Relaxed crystal structures

BiBS3 (P63), relaxed in r2SCAN+rVV10:
{"group": "P6_3", "cell": {"a": 5.987, "c": 7.252}, "sites": [["Bi", "2a", 0, 0, 0.192], ["B", "2b", "2/3", "1/3", -0.0218], ["S", "6c", 0.3788, 0.0161, -0.0274]]}

AgBiP2S6 (R3), relaxed in r2SCAN+rVV10:
{"group": "R3", "cell": {"a": 6.367, "c": 19.403}, "sites": [["Ag", "3a", 0, 0, 0.325], ["Bi", "3a", 0, 0, 0.6897], ["P", "3a", 0, 0, 0.0734], ["P", "3a", 0, 0, -0.0425], ["S", "9b", 0.2853, -0.038, 0.1018], ["S", "9b", -0.2936, 0.0209, -0.0742]]}

CaBi2Cl2 (R-3m), relaxed in r2SCAN+rVV10:
{"group": "R-3m", "cell": {"a": 4.229, "c": 31.714}, "sites": [["Ca", "3a", 0, 0, 0], ["Cl", "6c", 0, 0, 0.3748], ["Bi", "6c", 0, 0, 0.1394]]}

Pb5Bi2O8 (P4mm), relaxed in r2SCAN+rVV10:
{"group": "P4mm", "cell": {"a": 8.049, "c": 4.85}, "sites": [["Pb", "1a", 0, 0, 0], ["Pb", "4d", 0.2503, 0.2503, 0.4939], ["Bi", "2c", 0.5, 0, 0.9404], ["O", "4e", 0.2456, 0, 0.7549], ["O", "4f", 0.2202, 0.5, 0.7035]]}

Pb5Bi2O8 (P4mm), relaxed in r2SCAN+rVV10:
{"group": "P4mm", "cell": {"a": 5.699, "c": 8.897}, "sites": [["Pb", "1a", 0, 0, 0], ["Pb", "2c", 0.5, 0, 0.2707], ["Pb", "2c", 0.5, 0, 0.7244], ["Bi", "1a", 0, 0, 0.4969], ["Bi", "1b", 0.5, 0.5, 0.9802], ["O", "4d", 0.2376, 0.2376, 0.3904], ["O", "4d", 0.2568, 0.2568, 0.8657]]}

Bi2Ge5S8 (Cm), relaxed in r2SCAN+rVV10:
{"group": "Cm", "cell": {"a": 11.601, "b": 7.859, "c": 7.943, "beta": 110.98}, "sites": [["S", "2a", 0, 0, 0], ["S", "2a", 0.5008, 0, 0.0071], ["S", "4b", 0.2251, 0.2464, -0.1344], ["Bi", "4b", 0.1591, 0.2431, 0.2633], ["Ge", "2a", 0.3717, 0, 0.1786], ["S", "2a", 0.759, 0, 0.5133], ["S", "2a", 0.255, 0, 0.513], ["S", "4b", -0.0226, 0.2693, 0.375], ["Ge", "2a", 0.1165, 0, 0.6934], ["Ge", "2a", 0.5897, 0, 0.6275], ["Ge", "4b", 0.401, 0.2627, 0.7924]]}

Ge5As2S8 (Cm), no spin, relaxed in r2SCAN+rVV10:
{"group": "Cm", "cell": {"a": 11.857, "b": 7.277, "c": 8.146, "beta": 110.29}, "sites": [["S", "2a", -0.0005, 0, -0.0117], ["S", "2a", 0.5, 0, 0], ["S", "4b", 0.2674, 0.2535, 0.1175], ["As", "4b", 0.1023, 0.2548, 0.1819], ["Ge", "2a", 0.3733, 0, 0.2959], ["S", "2a", 0.732, 0, 0.5107], ["S", "2a", 0.2478, 0, 0.4774], ["S", "4b", 0.0144, 0.2398, 0.6133], ["Ge", "2a", 0.135, 0, 0.8159], ["Ge", "2a", 0.6383, 0, 0.7584], ["Ge", "4b", 0.3391, 0.2439, 0.6872]]}

AgBiP2Se6 (R3), relaxed in r2SCAN+rVV10:
{"group": "R3", "cell": {"a": 6.663, "c": 20.02}, "sites": [["Ag", "3a", 0, 0, 0.328], ["Bi", "3a", 0, 0, 0.6888], ["P", "3a", 0, 0, 0.072], ["P", "3a", 0, 0, -0.0413], ["Se", "9b", 0.2925, -0.0416, 0.1025], ["Se", "9b", -0.3037, 0.0185, -0.0758]]}

CaBi2Cl2 (P-3m1), relaxed in r2SCAN+rVV10:
{"group": "P-3m1", "cell": {"a": 4.241, "c": 20.608}, "sites": [["Bi", "2d", "1/3", "2/3", 0.0757], ["Bi", "2d", "2/3", "1/3", 0.1599], ["Cl", "2c", 0, 0, 0.3092], ["Ca", "2d", "2/3", "1/3", 0.3728], ["Cl", "2d", "1/3", "2/3", 0.4357]]}

Bi2Ge5Te8 (P-3m1), relaxed in r2SCAN+rVV10:
{"group": "P-3m1", "cell": {"a": 4.259, "c": 27.781}, "sites": [["Ge", "1a", 0, 0, 0], ["Te", "2d", "1/3", "2/3", 0.061], ["Ge", "2d", "2/3", "1/3", 0.122], ["Te", "2c", 0, 0, 0.1828], ["Ge", "2d", "1/3", "2/3", 0.2442], ["Te", "2d", "2/3", "1/3", 0.304], ["Bi", "2c", 0, 0, 0.3809], ["Te", "2d", "1/3", "2/3", 0.4449]]}

CaBi2Cl2 (P-3m1), relaxed in r2SCAN+rVV10:
{"group": "P-3m1", "cell": {"a": 4.325, "c": 28.815}, "sites": [["Bi", "2d", "1/3", "2/3", 0.0293], ["Bi", "2c", 0, 0, 0.123], ["Bi", "2d", "2/3", "1/3", 0.1814], ["Cl", "2d", "1/3", "2/3", 0.2842], ["Ca", "2d", "2/3", "1/3", 0.3282], ["Cl", "2c", 0, 0, 0.371], ["Cl", "2d", "2/3", "1/3", 0.457], ["Ca", "1b", 0, 0, 0.5]]}
